Relaxed structures from a DFT study of interstitial H in amorphous In2O3

They can include metastable forms and reference structures, such as a clean host or a free molecule. Learned potentials proposed many of the starting structures, and made any amorphous part.

A periodic cell (HIn72O108, charge +1), relaxed in r2SCAN:
181
Lattice="13.5484 0 0 0 13.5484 0 0 0 13.5484" pbc="T T T"
In 9.611 6.353 0.101
In 0.512 2.596 0.157
O 5.419 4.771 0.154
In 3.977 11.341 0.362
In 12.861 6.603 0.676
O 0.828 11.384 0.748
In 11.219 3.668 0.756
O 1.041 0.728 0.963
O 9.872 8.268 1.019
O 11.241 10.678 0.983
O 13.026 8.661 1.053
O 2.863 9.589 1.134
O 3.116 6.316 1.185
In 4.331 8.072 1.332
O 5.86 11.096 1.285
In 12.571 12.337 1.287
In 9.23 10.373 1.371
O 4.532 2.261 1.532
O 11.175 5.659 1.525
In 9.311 0.765 1.579
In 3.724 4.342 1.649
In 6.669 5.623 1.632
O 8.304 12.49 1.631
In 2.985 0.708 1.705
O 6.292 7.626 1.931
O 12.981 3.079 1.962
O 8.636 5.322 1.975
O 0.603 5.989 2.117
O 10.271 2.584 2.209
O 3.225 12.208 2.243
O 11.249 0.055 2.282
O 7.732 2.042 2.394
In 1.739 10.789 2.685
In 12.295 9.392 2.893
O 2.246 3.787 3.005
O 5.423 4.61 2.978
In 6.783 11.902 3.03
O 8.222 10.182 3.148
O 13.271 11.424 3.107
In 5.895 1.993 3.222
In 10.066 6.493 3.218
In 1.769 7.221 3.199
In 11.917 1.76 3.403
In 0.281 4.419 3.398
O 3.628 7.986 3.387
O 5.525 13.483 3.445
In 8.889 3.473 3.549
In 6.968 8.562 3.649
O 0.786 9.033 3.646
O 2.723 0.899 3.798
O 11.789 7.511 3.794
O 11.016 10.446 4.138
O 8.629 7.495 4.321
O 5.742 10.427 4.272
In 3.754 12.691 4.307
O 10.172 4.86 4.517
O 2.791 10.779 4.641
In 2.914 2.829 4.678
O 12.754 3.267 4.688
O 12.755 0.499 4.845
In 12.205 12.077 4.824
O 4.909 2.418 4.939
O 7.296 3.774 4.883
O 0.885 6.161 4.898
O 10.019 2.01 4.958
In 5.719 5.293 5.034
In 9.23 10.747 5.033
O 7.857 12.406 5.003
O 5.852 7.451 5.068
In 4.276 9.049 5.075
O 3.759 4.787 5.588
In 12.454 6.975 5.671
In 1.102 9.681 5.665
In 9.17 0.379 5.946
In 11.186 3.742 5.98
O 0.219 11.467 6.039
O 1.614 2.638 6.244
O 7.933 9.667 6.221
In 6.19 11.355 6.169
O 10.456 12.217 6.157
In 2.507 6.197 6.346
O 2.58 8.305 6.298
O 4.688 12.979 6.273
In 8.245 7.476 6.368
In 0.004 1.293 6.556
O 13.001 8.709 6.615
In 5.507 1.563 6.659
O 7.52 1.284 6.931
In 7.823 3.682 6.916
O 7.075 5.728 6.851
O 4.96 9.784 6.942
O 10.322 7.522 7.017
O 12.184 5.445 7.056
O 12.307 2.707 7.544
O 9.739 3.938 7.576
O 5.973 3.403 7.749
O 1.514 0.319 7.896
O 1.71 5.116 7.904
In 2.627 3.071 7.975
In 11.452 9.104 8.033
In 0.499 11.903 8.022
O 7.018 11.873 8.008
In 3.445 13.073 7.988
O 12.597 13.449 8.016
O 4.074 1.554 8.142
O 9.683 0.52 8.157
O 4.096 6.773 8.195
In 3.49 8.912 8.225
O 2.429 11.046 8.191
O 7.677 7.872 8.402
In 7.737 9.953 8.366
In 10.873 12.339 8.403
In 10.604 5.992 8.517
In 13.374 4.395 8.584
In 6.118 6.314 8.678
O 9.794 10.46 8.667
In 7.7 0.102 8.846
O 12.502 10.743 8.887
In 10.636 2.412 8.978
O 1.091 2.853 9.438
O 1.82 8.044 9.447
O 11.764 7.682 9.543
O 3.556 3.936 9.644
In 2.622 6.06 9.645
In 5.477 2.992 9.736
O 11.537 4.393 9.679
In 0.352 0.922 9.774
O 9.132 5.986 9.963
O 4.208 9.744 9.957
O 3.732 12.934 10.024
O 6.378 1.134 10.085
O 11.945 1.4 10.247
O 9 2.586 10.27
O 6.379 4.823 10.337
In 2.76 11.141 10.325
O 0.392 5.644 10.378
O 0.836 12.399 10.359
O 6.067 7.47 10.503
O 7.538 9.754 10.503
In 0.073 7.771 10.583
In 8.218 7.696 10.688
H 10.734 8.536 10.697
O 10.839 12.301 10.676
O 8.111 12.823 10.767
In 9.18 11.035 11.013
In 12.658 11.399 10.974
In 8.441 4.434 11.241
In 2.6 2.979 11.298
O 10.08 8.959 11.324
In 5.589 9.428 11.403
In 4.929 0.058 11.518
O 3.414 5.758 11.549
In 12.099 5.011 11.563
In 8.084 1.24 11.662
O 1.272 1.401 11.741
O 4.528 2.235 11.654
O 13.013 9.571 11.813
In 5.47 6.144 12.015
In 11.346 0.692 12.051
O 5.362 11.44 12.156
O 2.365 10.96 12.302
O 7.875 6.37 12.447
O 11.588 6.95 12.533
O 7.539 3.074 12.575
O 10.222 4.559 12.591
O 0.989 7.536 12.593
O 12.742 12.799 12.701
In 1.405 13.009 12.765
O 12.137 2.432 12.913
O 5.013 8.091 12.909
O 6.443 0.508 12.974
In 1.968 5.762 13.024
O 8.551 10.717 12.989
O 9.57 0.7 13.063
O 13.48 4.821 13.143
In 11.362 9.02 13.149
In 1.142 9.508 13.325
O 3.5 13.367 13.257
In 5.736 2.596 13.36
O 2.391 3.647 13.365
In 7.046 12.073 13.382

A periodic cell (HIn72O108, charge +1), relaxed in HSE06:
181
Lattice="13.5484 0 0 0 13.5484 0 0 0 13.5484" pbc="T T T"
In 9.606 6.375 0.114
In 0.523 2.686 0.174
O 5.435 4.808 0.155
In 3.925 11.364 0.357
In 12.876 6.636 0.691
O 11.088 10.798 0.67
O 0.791 11.415 0.74
In 11.182 3.695 0.799
O 1.084 0.835 0.931
O 9.866 8.299 0.956
O 12.95 8.71 1.092
O 2.83 9.607 1.117
O 3.103 6.324 1.179
In 12.482 12.239 1.248
In 4.315 8.095 1.319
In 9.188 10.336 1.316
O 5.783 11.131 1.309
O 4.557 2.283 1.516
O 11.188 5.682 1.539
In 9.323 0.73 1.583
In 6.67 5.665 1.647
O 8.277 12.484 1.628
In 2.989 0.728 1.69
In 3.75 4.377 1.661
O 8.64 5.393 1.915
O 6.264 7.654 1.95
O 12.966 3.094 1.964
O 11.27 0.051 2.248
O 10.267 2.561 2.223
O 0.547 6.037 2.198
O 3.152 12.228 2.233
O 7.757 1.953 2.503
In 1.706 10.784 2.677
O 2.268 3.821 3.017
O 5.422 4.678 2.977
In 12.32 9.28 3.015
In 6.785 11.844 3.045
O 8.225 10.147 3.12
O 13.222 11.353 3.075
In 5.871 1.875 3.183
In 1.793 7.197 3.244
In 10.055 6.405 3.261
In 11.939 1.74 3.391
In 0.291 4.407 3.401
O 3.607 8.028 3.365
O 5.506 13.406 3.431
In 8.895 3.343 3.654
In 6.98 8.531 3.681
O 0.8 9.005 3.678
O 2.787 0.932 3.773
O 11.753 7.441 3.885
O 10.998 10.435 4.089
O 8.609 7.417 4.343
O 5.763 10.386 4.298
In 3.727 12.683 4.292
O 10.165 4.773 4.526
O 2.774 10.785 4.617
In 2.955 2.848 4.679
O 12.744 3.261 4.673
O 12.791 0.477 4.819
In 12.21 12.059 4.804
O 4.952 2.407 4.9
O 7.322 3.822 4.936
O 0.928 6.144 4.942
O 10.031 1.951 4.984
In 5.736 5.301 5.031
O 5.808 7.435 5.048
In 9.229 10.737 5.018
O 7.846 12.367 5.004
In 4.28 9.035 5.076
O 3.787 4.785 5.604
In 12.514 6.922 5.72
In 1.128 9.671 5.678
In 9.152 0.342 5.967
In 11.203 3.709 6.004
O 0.202 11.43 6.033
O 10.463 12.219 6.099
O 1.64 2.608 6.222
O 7.963 9.624 6.194
In 6.17 11.341 6.184
O 2.592 8.293 6.307
O 4.671 12.959 6.257
In 2.546 6.186 6.383
In 8.312 7.459 6.4
In 0.008 1.279 6.543
In 5.52 1.579 6.643
O 13.021 8.687 6.596
O 7.505 1.232 6.934
O 7.078 5.76 6.885
O 4.923 9.787 6.938
In 7.827 3.735 6.956
O 12.204 5.405 7.087
O 10.358 7.471 7.051
O 12.313 2.679 7.55
O 9.751 3.896 7.585
O 5.999 3.376 7.761
O 1.499 0.3 7.872
O 1.724 5.096 7.917
In 2.61 3.05 7.975
In 11.504 9.087 8.024
O 7.057 11.85 7.99
In 0.495 11.889 8.013
In 3.433 13.081 7.964
O 12.589 13.426 7.997
O 4.057 1.554 8.074
O 9.673 0.483 8.165
O 4.104 6.784 8.214
In 3.481 8.922 8.247
O 2.427 11.059 8.205
In 7.831 9.959 8.338
O 7.704 7.89 8.408
In 10.877 12.311 8.4
O 9.871 10.422 8.501
In 13.385 4.378 8.618
In 10.649 5.991 8.569
In 6.129 6.368 8.691
In 7.683 0.09 8.846
O 12.536 10.728 8.891
In 10.632 2.389 8.986
O 1.073 2.817 9.409
O 1.803 8.009 9.434
O 11.8 7.681 9.544
In 2.63 6.054 9.646
In 5.484 3.023 9.742
O 3.533 3.899 9.664
O 11.564 4.381 9.717
In 0.331 0.898 9.752
O 9.136 5.989 9.955
O 4.153 9.729 10.006
O 3.769 12.942 9.992
O 6.381 1.161 10.072
O 11.923 1.347 10.243
O 9.031 2.607 10.301
O 6.372 4.857 10.325
In 2.762 11.186 10.335
O 0.818 12.401 10.334
O 0.411 5.626 10.411
O 6.096 7.512 10.509
O 7.563 9.787 10.463
In 0.085 7.753 10.606
In 8.239 7.714 10.677
H 10.725 8.568 10.673
O 10.804 12.212 10.65
O 8.11 12.863 10.771
In 12.648 11.411 10.971
In 9.128 11.072 11.112
In 8.451 4.458 11.248
In 2.592 2.931 11.292
O 10.064 8.966 11.297
In 5.608 9.465 11.389
In 4.936 0.07 11.505
O 3.448 5.837 11.533
O 4.527 2.231 11.643
In 12.119 4.967 11.619
In 8.092 1.259 11.663
O 1.256 1.391 11.701
O 13.022 9.584 11.805
In 5.493 6.195 12.019
In 11.392 0.79 12.103
O 5.328 11.46 12.16
O 2.325 11.013 12.301
O 7.897 6.392 12.418
O 7.516 3.089 12.544
O 11.618 6.945 12.539
O 10.218 4.585 12.624
O 0.984 7.568 12.633
O 12.739 12.853 12.686
In 1.382 13.057 12.788
O 12.163 2.58 12.871
O 5.042 8.133 12.914
O 6.439 0.533 12.964
In 2.003 5.795 12.989
O 8.367 10.682 12.996
O 9.603 0.777 13.071
In 11.36 9.014 13.113
O 13.54 4.881 13.175
In 5.715 2.64 13.322
O 2.41 3.672 13.32
In 1.114 9.55 13.318
O 3.492 13.386 13.254
In 6.96 12.104 13.437

A periodic cell (HIn72O108, charge +1), relaxed in r2SCAN:
181
Lattice="13.5484 0 0 0 13.5484 0 0 0 13.5484" pbc="T T T"
In 0.388 2.53 0.058
O 5.198 4.596 0.083
In 9.577 6.361 0.203
In 3.915 11.338 0.33
In 12.866 6.586 0.592
O 0.815 11.36 0.704
In 11.281 3.715 0.765
O 0.945 0.669 0.909
O 11.203 10.701 0.948
O 9.828 8.293 1.009
O 12.973 8.659 1.003
In 7.123 4.475 1.068
O 2.832 9.57 1.128
O 3.165 6.386 1.169
In 12.566 12.364 1.24
O 5.769 11.125 1.348
In 4.376 8.134 1.35
In 9.213 10.351 1.36
In 9.394 0.831 1.528
O 4.396 2.264 1.555
O 11.19 5.714 1.56
In 2.86 0.704 1.685
O 8.198 12.699 1.697
In 3.877 4.511 1.808
O 13.037 3.067 1.98
O 0.651 5.956 1.992
O 8.687 5.268 2.116
O 6.309 7.599 2.076
O 7.596 2.469 2.177
O 10.257 2.615 2.248
O 3.178 12.223 2.227
O 11.249 0.042 2.319
H 6.158 6.701 2.444
In 1.71 10.789 2.657
O 5.679 4.826 2.824
In 12.268 9.407 2.85
O 2.31 3.871 2.998
In 5.875 1.94 3.119
In 1.746 7.25 3.086
O 8.235 10.26 3.148
O 13.253 11.435 3.058
In 6.777 11.917 3.069
In 10.09 6.518 3.248
In 11.962 1.776 3.375
In 0.303 4.442 3.363
O 3.624 7.967 3.385
O 5.503 13.492 3.44
In 8.93 3.577 3.629
O 0.776 9.04 3.6
O 2.67 0.897 3.792
O 11.81 7.543 3.788
In 7.029 8.646 3.768
O 11.022 10.451 4.149
O 5.726 10.443 4.272
In 3.712 12.69 4.28
O 8.691 7.563 4.35
In 2.929 2.823 4.636
O 10.237 4.944 4.622
O 2.775 10.769 4.623
O 12.773 3.282 4.676
O 12.788 0.519 4.833
O 0.854 6.163 4.792
In 12.212 12.105 4.77
O 4.946 2.46 4.85
O 9.991 2.073 4.978
O 7.336 3.846 4.962
In 5.788 5.334 4.96
O 7.837 12.448 5.018
O 5.873 7.467 5.087
In 4.269 9.044 5.065
In 9.256 10.811 5.066
O 3.806 4.832 5.501
In 1.1 9.642 5.643
In 12.39 6.942 5.668
In 9.142 0.444 5.956
In 11.224 3.726 6.012
O 0.182 11.422 6.013
O 7.894 9.679 6.143
O 10.466 12.333 6.085
O 1.637 2.679 6.211
In 2.444 6.17 6.208
In 6.162 11.403 6.159
O 4.666 13.017 6.225
O 2.607 8.265 6.295
In 8.322 7.489 6.39
In 0.027 1.318 6.538
In 5.492 1.62 6.613
O 13.054 8.642 6.602
O 7.502 1.355 6.95
O 4.954 9.827 6.913
In 7.803 3.748 6.99
O 7.16 5.805 6.977
O 10.383 7.448 6.987
O 12.236 5.4 7.057
O 12.316 2.683 7.566
O 9.739 3.951 7.632
O 5.912 3.444 7.727
O 1.492 0.268 7.81
In 2.66 3.138 7.924
O 1.761 5.172 7.874
O 7.059 11.975 7.947
In 3.422 13.07 7.933
In 11.526 9.038 8.04
In 0.503 11.864 7.99
O 4.048 1.569 8.098
O 12.595 13.437 8.059
O 9.681 0.557 8.166
In 3.552 8.904 8.215
O 2.432 10.996 8.16
O 4.287 6.86 8.344
In 7.828 10.079 8.287
O 9.901 10.431 8.302
In 10.858 12.326 8.336
O 7.857 7.982 8.436
In 10.6 5.95 8.514
In 13.413 4.425 8.607
In 6.284 6.441 8.833
In 7.69 0.19 8.856
O 12.541 10.695 8.869
In 10.595 2.432 9.021
O 1.089 2.78 9.344
O 11.902 7.503 9.409
O 1.872 8.068 9.461
In 2.74 6.106 9.633
In 0.243 0.866 9.72
In 5.414 3.055 9.712
O 3.501 4.001 9.652
O 11.546 4.379 9.662
O 3.729 12.833 9.938
O 4.29 9.696 9.976
O 6.35 1.216 10.094
O 9.242 6.066 10.158
O 11.906 1.497 10.316
In 2.757 11.038 10.288
O 0.82 12.355 10.347
O 8.94 2.648 10.362
O 6.399 4.837 10.371
O 0.476 5.58 10.418
O 7.581 9.978 10.385
In 0.113 7.719 10.535
In 8.605 8.011 10.529
O 10.82 12.308 10.594
O 6.504 7.523 10.726
O 8.083 12.938 10.77
In 12.616 11.307 10.917
In 2.393 2.928 11.15
In 9.12 11.193 11.21
In 8.367 4.471 11.335
O 10.071 9.291 11.373
In 5.732 9.484 11.4
In 4.888 13.531 11.419
O 4.311 2.123 11.474
In 11.919 5.135 11.51
O 3.58 6.018 11.541
O 1.108 1.344 11.692
In 7.978 1.313 11.722
O 13.086 9.497 11.762
In 11.248 0.574 12.005
In 5.597 6.244 12.162
O 5.355 11.469 12.175
O 2.366 10.893 12.269
O 11.46 6.965 12.531
O 0.921 7.407 12.643
O 12.675 12.683 12.638
O 10.132 4.539 12.652
In 1.343 12.952 12.681
O 7.348 3.099 12.784
O 6.289 0.553 12.935
O 7.668 5.893 12.947
O 9.442 0.563 13.025
In 2.123 5.772 12.973
O 5.147 8.212 12.979
O 2.181 3.678 13.121
In 11.319 9.04 13.054
O 8.344 10.786 13.101
In 5.34 2.487 13.216
O 13.081 4.636 13.153
O 3.424 13.363 13.212
O 11.942 2.05 13.255
In 1.113 9.465 13.307
In 6.93 12.195 13.517

A periodic cell (HIn72O108, charge +1), relaxed in HSE06:
181
Lattice="13.5484 0 0 0 13.5484 0 0 0 13.5484" pbc="T T T"
In 0.381 2.543 0.044
In 6.89 12.244 0.022
O 5.192 4.595 0.088
In 9.585 6.3 0.217
In 3.901 11.343 0.328
In 12.875 6.553 0.604
O 0.793 11.342 0.707
In 11.276 3.693 0.774
O 0.985 0.711 0.873
O 9.819 8.226 0.967
O 12.974 8.628 1.016
O 11.171 10.626 0.978
In 7.09 4.513 1.108
O 3.153 6.382 1.138
O 2.828 9.578 1.109
In 12.524 12.277 1.234
In 4.351 8.131 1.345
In 9.183 10.185 1.318
O 5.746 11.145 1.362
In 9.458 0.786 1.479
O 4.398 2.255 1.528
O 11.197 5.688 1.575
In 2.863 0.699 1.673
O 8.025 12.922 1.741
In 3.88 4.536 1.812
O 13.025 3.039 1.984
O 0.634 5.951 2.034
O 8.693 5.282 2.113
O 6.278 7.678 2.103
O 7.49 2.612 2.215
O 10.217 2.581 2.233
O 3.14 12.223 2.22
O 11.276 0.032 2.279
H 6.128 6.763 2.428
In 1.693 10.777 2.647
O 5.647 5.02 2.786
In 12.261 9.379 2.873
O 2.331 3.876 3.007
In 5.848 1.817 3.062
In 1.717 7.243 3.116
O 8.252 10.262 3.115
O 13.237 11.411 3.061
In 6.78 11.888 3.087
In 10.085 6.478 3.276
In 11.941 1.763 3.378
In 0.311 4.404 3.356
O 3.584 7.968 3.375
O 5.474 13.423 3.47
In 8.895 3.56 3.635
O 0.764 9.034 3.609
O 2.703 0.905 3.774
O 11.785 7.526 3.817
In 7.043 8.644 3.807
O 11.044 10.425 4.197
O 5.759 10.402 4.293
In 3.675 12.674 4.283
O 8.693 7.55 4.376
In 2.963 2.817 4.63
O 10.22 4.898 4.615
O 2.768 10.753 4.597
O 12.748 3.278 4.659
O 12.775 0.508 4.833
O 4.984 2.455 4.795
O 0.847 6.148 4.807
In 12.233 12.082 4.796
In 5.762 5.37 4.903
O 9.965 2.059 4.965
O 7.338 3.96 4.989
O 7.837 12.418 5.021
O 5.851 7.468 5.089
In 4.263 9.024 5.056
In 9.268 10.821 5.062
O 3.81 4.839 5.494
In 1.109 9.626 5.641
In 12.399 6.938 5.687
In 9.137 0.435 5.953
In 11.22 3.72 6.013
O 0.211 11.407 6.019
O 10.468 12.345 6.073
O 1.651 2.658 6.183
In 2.431 6.15 6.202
O 7.935 9.68 6.159
In 6.146 11.386 6.172
O 4.645 12.988 6.216
O 2.606 8.243 6.295
In 8.368 7.518 6.427
In 0.023 1.318 6.528
In 5.509 1.653 6.581
O 13.062 8.637 6.595
O 7.488 1.313 6.925
O 4.912 9.827 6.895
In 7.809 3.827 6.995
O 10.409 7.447 7.02
O 12.235 5.395 7.063
O 7.23 5.866 7.069
O 12.318 2.68 7.554
O 9.746 3.943 7.628
O 5.952 3.43 7.732
O 1.486 0.272 7.805
In 2.633 3.11 7.917
O 1.773 5.154 7.873
O 7.06 11.961 7.943
In 3.42 13.087 7.917
O 4.041 1.576 8.017
In 11.561 9.045 8.045
In 0.512 11.863 7.992
O 12.602 13.42 8.048
O 9.673 0.557 8.159
In 3.557 8.905 8.227
O 2.434 11.012 8.189
In 7.891 10.117 8.309
O 9.951 10.447 8.29
In 10.861 12.348 8.349
O 4.335 6.887 8.38
In 10.616 5.96 8.544
O 7.897 8.043 8.472
In 13.41 4.425 8.614
In 7.673 0.194 8.831
In 6.323 6.489 8.869
O 12.581 10.683 8.877
In 10.584 2.436 9.019
O 1.078 2.774 9.334
O 11.919 7.522 9.419
O 1.882 8.008 9.44
O 3.499 3.968 9.635
In 2.79 6.088 9.604
In 0.234 0.861 9.708
In 5.432 3.078 9.709
O 11.545 4.378 9.668
O 3.764 12.849 9.915
O 4.265 9.694 9.999
O 6.349 1.232 10.071
O 9.244 6.087 10.172
O 11.889 1.462 10.288
In 2.778 11.081 10.297
O 0.812 12.37 10.348
O 8.947 2.669 10.364
O 6.406 4.856 10.376
O 0.441 5.564 10.424
O 7.591 10.009 10.411
In 0.137 7.695 10.528
In 8.621 8.036 10.546
O 10.835 12.273 10.6
O 8.12 12.971 10.728
O 6.535 7.547 10.754
In 12.634 11.295 10.912
In 2.396 2.903 11.136
In 9.112 11.227 11.249
In 8.367 4.475 11.343
O 10.031 9.307 11.448
In 5.727 9.497 11.399
In 4.882 13.545 11.418
O 4.317 2.132 11.475
In 11.931 5.116 11.52
O 3.618 6.017 11.508
O 1.104 1.336 11.668
In 7.985 1.321 11.699
O 13.088 9.486 11.761
In 11.273 0.567 11.996
In 5.617 6.256 12.168
O 5.355 11.474 12.19
O 2.338 10.908 12.261
O 11.482 6.935 12.543
O 0.935 7.402 12.637
O 10.137 4.527 12.654
O 12.667 12.664 12.651
In 1.329 12.963 12.691
O 7.352 3.095 12.766
O 6.283 0.567 12.898
In 2.166 5.79 12.926
O 9.463 0.562 12.988
O 7.663 5.878 12.967
O 5.146 8.213 12.979
In 11.348 8.995 13.048
O 2.14 3.707 13.057
O 11.945 2.058 13.231
In 5.363 2.508 13.199
O 13.052 4.617 13.175
O 8.366 10.913 13.16
O 3.418 13.347 13.202
In 1.108 9.46 13.301

A periodic cell (HIn72O108, charge -1), relaxed in r2SCAN:
181
Lattice="13.5484 0 0 0 13.5484 0 0 0 13.5484" pbc="T T T"
O 5.217 4.655 0.115
In 0.411 2.493 0.153
In 3.952 11.305 0.374
In 12.875 6.608 0.612
In 11.238 3.74 0.714
O 0.808 11.323 0.746
O 0.968 0.63 0.987
O 13.018 8.674 1.031
O 9.864 8.306 1.068
O 3.112 6.29 1.241
O 2.858 9.519 1.166
O 11.232 10.681 1.178
In 6.801 5.437 1.341
In 4.359 8.027 1.332
In 12.578 12.371 1.306
O 11.098 5.746 1.4
In 9.199 10.393 1.425
O 5.805 11.089 1.365
O 4.442 2.228 1.544
In 9.346 0.787 1.59
In 2.932 0.643 1.728
In 3.762 4.34 1.736
O 8.306 12.499 1.71
O 6.296 7.423 1.849
O 13.001 3.106 1.99
O 0.588 5.974 2.081
O 10.299 2.624 2.19
O 8.607 5.233 2.227
O 3.202 12.151 2.248
O 11.236 0.039 2.363
O 7.782 2.007 2.475
In 1.699 10.763 2.692
O 5.555 4.511 2.901
In 12.248 9.412 2.877
O 2.25 3.751 3.02
O 13.256 11.428 3.126
In 6.76 11.965 3.088
In 5.898 2.071 3.198
In 10.106 6.469 3.169
In 1.771 7.226 3.154
O 8.086 10.156 3.187
O 5.503 0.027 3.38
In 11.931 1.784 3.393
In 0.295 4.43 3.417
O 3.66 7.968 3.402
In 7.108 8.334 3.469
In 8.916 3.512 3.562
O 0.756 9.007 3.624
O 2.715 0.798 3.833
O 11.816 7.503 3.752
O 10.982 10.422 4.195
In 3.839 12.576 4.292
O 8.776 7.55 4.351
O 5.43 10.846 4.359
O 10.295 4.875 4.518
In 2.9 2.73 4.662
O 12.81 3.236 4.717
O 2.695 10.738 4.662
In 12.181 12.085 4.818
O 12.764 0.501 4.85
O 4.91 2.461 4.949
O 7.326 3.804 4.927
O 0.882 6.151 4.857
O 10.038 2.038 4.959
In 5.756 5.297 4.954
O 5.953 7.502 4.998
In 4.299 9.104 5.045
O 7.848 12.441 5.021
In 9.196 10.76 5.064
O 3.782 4.861 5.475
In 12.389 6.942 5.647
In 1.069 9.644 5.667
In 9.143 0.431 5.928
In 11.211 3.714 5.985
O 0.144 11.418 6.077
O 10.435 12.287 6.118
O 7.843 9.719 6.215
In 6.162 11.416 6.24
O 1.637 2.611 6.255
In 2.492 6.187 6.303
O 2.607 8.286 6.288
O 4.66 13.043 6.322
In 8.204 7.53 6.358
In 0.002 1.281 6.565
O 13 8.642 6.608
In 5.466 1.59 6.679
O 7.491 1.338 6.934
O 7.068 5.771 6.867
O 4.96 9.774 6.939
In 7.794 3.709 6.955
O 12.187 5.413 7.035
O 10.281 7.478 7.004
O 12.315 2.696 7.562
O 9.73 3.915 7.575
O 5.935 3.438 7.786
O 1.493 0.283 7.904
O 1.719 5.103 7.885
In 2.597 3.062 8.002
O 7.035 11.954 8.032
In 3.418 13.065 8.02
O 9.677 0.568 8.122
In 11.464 9.037 8.062
In 0.474 11.87 8.052
O 12.587 13.468 8.062
O 4.056 1.568 8.202
O 4.154 6.763 8.249
In 3.516 8.886 8.225
O 2.411 11.009 8.2
In 10.851 12.336 8.339
O 7.687 7.941 8.405
In 7.803 10.045 8.365
O 9.853 10.437 8.432
In 10.541 5.944 8.482
In 13.365 4.399 8.588
In 6.16 6.292 8.733
In 7.713 0.197 8.862
O 12.478 10.713 8.86
In 10.612 2.418 9.007
O 1.059 2.793 9.443
O 11.834 7.502 9.428
O 1.843 8.021 9.429
O 11.51 4.411 9.647
O 3.483 3.943 9.696
In 2.641 6.051 9.651
In 0.254 0.852 9.786
In 5.394 2.976 9.757
O 8.968 5.875 9.891
O 4.229 9.721 9.976
O 3.662 12.862 10.046
O 6.321 1.135 10.1
O 8.938 2.546 10.295
In 2.681 11.049 10.334
O 11.968 1.617 10.351
O 6.307 4.796 10.391
O 0.422 5.615 10.389
O 0.741 12.319 10.402
In 8.317 7.765 10.522
O 7.643 9.859 10.474
O 10.815 12.549 10.516
O 6.215 7.468 10.574
In 0.075 7.762 10.558
O 8.026 12.859 10.774
In 12.455 11.247 10.967
In 9.182 11.216 11.201
In 2.465 2.885 11.263
In 8.35 4.38 11.307
In 5.672 9.455 11.393
In 12.04 5.141 11.485
O 10.785 9.988 11.476
In 4.877 13.534 11.517
O 4.401 2.151 11.615
O 3.434 5.875 11.565
In 8.018 1.216 11.719
O 13.394 9.531 11.706
O 1.157 1.316 11.763
In 11.277 0.608 12
H 9.213 7.952 12.018
In 5.473 6.155 12.053
O 5.378 11.431 12.19
O 2.443 10.916 12.339
O 10.186 4.625 12.518
O 11.599 7.057 12.468
O 7.446 3.006 12.64
O 0.952 7.38 12.701
O 12.646 12.685 12.706
In 1.33 12.904 12.74
O 7.623 5.934 12.905
O 5.026 8.132 12.906
O 6.343 0.491 13.002
In 2.009 5.682 13.047
O 9.485 0.528 13.066
O 13.227 4.69 13.143
O 8.401 10.702 13.088
O 11.982 2.142 13.188
In 11.425 9.122 13.179
In 5.573 2.539 13.319
O 2.249 3.6 13.287
In 1.204 9.435 13.321
O 3.433 13.336 13.267
In 9.611 6.515 13.47
In 6.977 12.105 13.503
